Relaxed structures: Fm-3m NaI(100) on R-3m RbTmO2(0001)

6 cells of NaI(100) on 12 of RbTmO2(0001), with [03-1] along [11-20]; the film is strained by +2.7% and −4.1% in the plane and +0.7% along its normal. The learned potential PET-MAD placed the film on the substrate, for up to three pairs of terminations. DFT then relaxed up to 6 Å on each side of the interface, with the rest of the substrate held and the rest of the film rigid, and the same atoms of each slab alone.

The interface (36 I, 36 Na, 72 O, 36 Rb and 36 Tm atoms), relaxed in r2SCAN+rVV10:
216
Lattice="5.1049 -8.842 0 11.9115 2.9473 0 0 0 53.76" pbc="T T F"
Rb 6.68 -5.97 7.309
Rb 13.487 -5.97 7.309
Rb 4.979 -3.022 7.309
Rb 11.785 -3.022 7.309
Rb 3.277 -0.075 7.309
Rb 10.083 -0.075 7.309
O 8.445 -6.911 9.157
O 6.743 -3.964 9.157
O 13.55 -3.964 9.157
O 5.041 -1.017 9.157
O 11.848 -1.017 9.157
O 10.146 1.931 9.157
O 5.145 -6.85 9.262
O 11.951 -6.85 9.262
O 3.443 -3.903 9.262
O 10.25 -3.903 9.262
O 1.742 -0.956 9.262
O 8.548 -0.956 9.262
Tm 8.513 -4.907 10.269
Tm 15.32 -4.907 10.269
Tm 6.811 -1.96 10.269
Tm 13.618 -1.96 10.269
Tm 5.11 0.988 10.269
Tm 11.916 0.988 10.269
Tm 6.793 -7.865 10.416
Tm 5.092 -4.917 10.416
Tm 11.898 -4.917 10.416
Tm 3.39 -1.97 10.416
Tm 10.197 -1.97 10.416
Tm 8.495 0.977 10.416
O 10.172 -5.914 11.508
O 8.47 -2.966 11.508
O 15.277 -2.966 11.508
O 6.769 -0.019 11.508
O 13.575 -0.019 11.508
O 11.873 2.928 11.508
O 6.829 -5.878 11.56
O 13.635 -5.878 11.56
O 5.127 -2.931 11.56
O 11.934 -2.931 11.56
O 3.425 0.017 11.56
O 10.232 0.017 11.56
Rb 5.105 -6.877 13.612
Rb 8.508 -6.877 13.612
Rb 11.911 -6.877 13.612
Rb 3.403 -3.93 13.612
Rb 6.806 -3.93 13.612
Rb 10.21 -3.93 13.612
Rb 13.613 -3.93 13.612
Rb 1.702 -0.982 13.612
Rb 5.105 -0.982 13.612
Rb 8.508 -0.982 13.612
Rb 11.911 -0.982 13.612
Rb 10.21 1.965 13.612
O 6.806 -7.86 15.719
O 5.105 -4.912 15.719
O 8.508 -4.912 15.719
O 11.911 -4.912 15.719
O 15.315 -4.912 15.719
O 3.403 -1.965 15.719
O 6.806 -1.965 15.719
O 10.21 -1.965 15.719
O 13.613 -1.965 15.719
O 5.105 0.982 15.719
O 8.508 0.982 15.719
O 11.911 0.982 15.719
Tm 3.403 -5.895 16.842
Tm 6.806 -5.895 16.842
Tm 10.21 -5.895 16.842
Tm 13.613 -5.895 16.842
Tm 1.702 -2.947 16.842
Tm 5.105 -2.947 16.842
Tm 8.508 -2.947 16.842
Tm 11.911 -2.947 16.842
Tm 0 0 16.842
Tm 3.403 0 16.842
Tm 6.806 0 16.842
Tm 10.21 0 16.842
O 5.105 -6.877 17.966
O 8.508 -6.877 17.966
O 11.911 -6.877 17.966
O 3.403 -3.93 17.966
O 6.807 -3.93 17.966
O 10.21 -3.93 17.966
O 13.613 -3.93 17.966
O 1.702 -0.982 17.966
O 5.105 -0.982 17.966
O 8.508 -0.982 17.966
O 11.911 -0.982 17.966
O 10.21 1.965 17.966
Rb 6.806 -7.86 20.073
Rb 5.105 -4.912 20.073
Rb 8.508 -4.912 20.073
Rb 11.911 -4.912 20.073
Rb 15.315 -4.912 20.073
Rb 3.403 -1.965 20.073
Rb 6.806 -1.965 20.073
Rb 10.21 -1.965 20.073
Rb 13.613 -1.965 20.073
Rb 5.105 0.982 20.073
Rb 8.508 0.982 20.073
Rb 11.911 0.982 20.073
O 5.14 -8.824 22.205
O 3.435 -5.876 22.209
O 6.781 -5.911 22.157
O 10.242 -5.878 22.205
O 13.587 -5.91 22.156
O 5.078 -2.964 22.158
O 11.886 -2.964 22.156
O 1.736 -2.93 22.209
O 8.54 -2.931 22.207
O 3.378 -0.016 22.158
O 6.839 0.017 22.208
O 10.184 -0.017 22.156
Tm 8.52 -6.871 23.238
Tm 6.817 -3.925 23.241
Tm 13.625 -3.923 23.241
Tm 5.118 -0.979 23.239
Tm 11.925 -0.979 23.238
Tm 10.222 1.97 23.234
Tm 5.09 -6.887 23.373
Tm 11.898 -6.888 23.372
Tm 3.388 -3.941 23.379
Tm 10.193 -3.941 23.369
Tm 1.69 -0.992 23.375
Tm 8.495 -0.992 23.38
O 8.464 -4.941 24.362
O 15.272 -4.941 24.358
O 6.761 -1.993 24.361
O 13.563 -1.995 24.366
O 5.062 0.957 24.361
O 11.868 0.957 24.355
O 6.87 -7.825 24.467
O 5.165 -4.879 24.464
O 11.97 -4.88 24.462
O 3.466 -1.93 24.469
O 10.272 -1.93 24.465
O 8.573 1.015 24.463
Rb 13.724 -5.837 26.247
Rb 6.91 -5.84 26.255
Rb 5.213 -2.884 26.259
Rb 11.983 -2.911 26.254
Rb 3.532 0.075 26.257
Rb 10.365 0.083 26.253
I 7.65 -7.163 30.135
I 3.99 -4.7 30.143
I 9.946 -3.219 30.146
I 6.196 -0.785 30.127
I 13.604 -5.679 30.201
I 12.152 0.688 30.151
Na 4.673 -7.894 30.302
Na 10.627 -6.42 30.297
Na 6.966 -3.939 30.377
Na 12.923 -2.461 30.41
Na 3.219 -1.539 30.38
Na 9.171 -0.062 30.386
Na 7.653 -7.168 33.434
Na 3.977 -4.715 33.424
Na 9.932 -3.247 33.425
Na 6.221 -0.781 33.421
Na 12.176 0.699 33.429
I 4.677 -7.902 33.486
I 10.628 -6.436 33.483
Na 13.608 -5.696 33.45
I 6.951 -3.972 33.508
I 12.906 -2.494 33.525
I 3.247 -1.521 33.509
I 9.202 -0.053 33.514
Na 4.671 -7.906 36.698
I 7.649 -7.17 36.698
Na 10.627 -6.433 36.698
I 13.605 -5.696 36.698
I 3.962 -4.713 36.698
Na 6.94 -3.977 36.698
I 9.918 -3.24 36.698
Na 12.896 -2.503 36.698
Na 3.253 -1.52 36.698
I 6.231 -0.784 36.698
Na 9.209 -0.047 36.698
I 12.187 0.69 36.698
I 4.671 -7.906 39.909
Na 7.649 -7.17 39.909
I 10.627 -6.433 39.909
Na 13.605 -5.696 39.909
Na 3.962 -4.713 39.909
I 6.94 -3.977 39.909
Na 9.918 -3.24 39.909
I 12.896 -2.503 39.909
I 3.253 -1.52 39.909
Na 6.231 -0.784 39.909
I 9.209 -0.047 39.909
Na 12.187 0.69 39.909
Na 4.677 -7.9 43.146
I 7.652 -7.167 43.074
Na 10.633 -6.426 43.146
I 13.608 -5.693 43.074
I 3.965 -4.711 43.074
Na 6.946 -3.97 43.146
I 9.921 -3.237 43.074
Na 12.902 -2.496 43.146
Na 3.259 -1.514 43.146
I 6.234 -0.781 43.074
Na 9.215 -0.04 43.146
I 12.19 0.693 43.074
Na 7.654 -7.165 46.181
Na 13.61 -5.691 46.181
Na 3.967 -4.709 46.181
Na 9.923 -3.235 46.181
Na 6.236 -0.779 46.181
Na 12.192 0.694 46.181
I 4.676 -7.904 46.373
I 10.631 -6.43 46.373
I 6.944 -3.974 46.373
I 12.9 -2.5 46.373
I 3.258 -1.518 46.373
I 9.213 -0.044 46.373

The strained slab of Fm-3m NaI(100) alone (36 I and 36 Na atoms), relaxed in r2SCAN+rVV10:
72
Lattice="5.1049 -8.842 0 11.9115 2.9473 0 0 0 30.24" pbc="T T F"
I 7.649 -7.178 7.052
I 13.606 -5.698 7.054
I 3.965 -4.717 7.061
I 9.92 -3.249 7.062
I 6.233 -0.793 7.061
I 12.189 0.68 7.061
Na 4.673 -7.917 7.246
Na 10.634 -6.448 7.25
Na 6.944 -3.99 7.246
Na 12.901 -2.511 7.243
Na 9.215 -0.066 7.249
Na 3.256 -1.526 7.25
I 4.673 -7.913 10.349
Na 7.651 -7.171 10.268
I 10.633 -6.446 10.35
Na 13.611 -5.707 10.274
Na 3.965 -4.715 10.268
Na 9.928 -3.253 10.273
I 12.899 -2.509 10.349
Na 6.237 -0.8 10.268
I 9.211 -0.056 10.349
Na 12.188 0.679 10.273
I 6.946 -3.991 10.351
I 3.252 -1.523 10.354
Na 4.673 -7.919 13.513
I 7.651 -7.182 13.513
Na 10.629 -6.445 13.513
I 13.607 -5.709 13.513
I 3.964 -4.726 13.513
Na 6.942 -3.989 13.513
I 9.92 -3.252 13.513
Na 12.898 -2.516 13.513
Na 3.255 -1.533 13.513
I 6.233 -0.796 13.513
Na 9.211 -0.06 13.513
I 12.189 0.677 13.513
I 4.673 -7.919 16.725
Na 7.651 -7.182 16.725
I 10.629 -6.445 16.725
Na 13.607 -5.709 16.725
Na 3.964 -4.726 16.725
I 6.942 -3.989 16.725
Na 9.92 -3.252 16.725
I 12.898 -2.516 16.725
I 3.255 -1.533 16.725
Na 6.233 -0.796 16.725
I 9.211 -0.06 16.725
Na 12.189 0.677 16.725
I 7.654 -7.18 19.889
I 13.61 -5.706 19.889
I 3.967 -4.724 19.889
I 9.923 -3.25 19.889
I 6.236 -0.794 19.889
I 12.192 0.68 19.889
Na 4.679 -7.912 19.961
Na 10.635 -6.439 19.961
Na 6.948 -3.983 19.961
Na 12.904 -2.509 19.961
Na 3.261 -1.527 19.961
Na 9.217 -0.053 19.961
Na 7.656 -7.178 22.996
Na 13.612 -5.704 22.996
Na 3.969 -4.722 22.996
Na 9.925 -3.248 22.996
Na 6.238 -0.792 22.996
Na 12.194 0.682 22.996
I 4.678 -7.916 23.188
I 10.633 -6.443 23.188
I 6.947 -3.987 23.188
I 12.902 -2.513 23.188
I 3.26 -1.53 23.188
I 9.215 -0.057 23.188
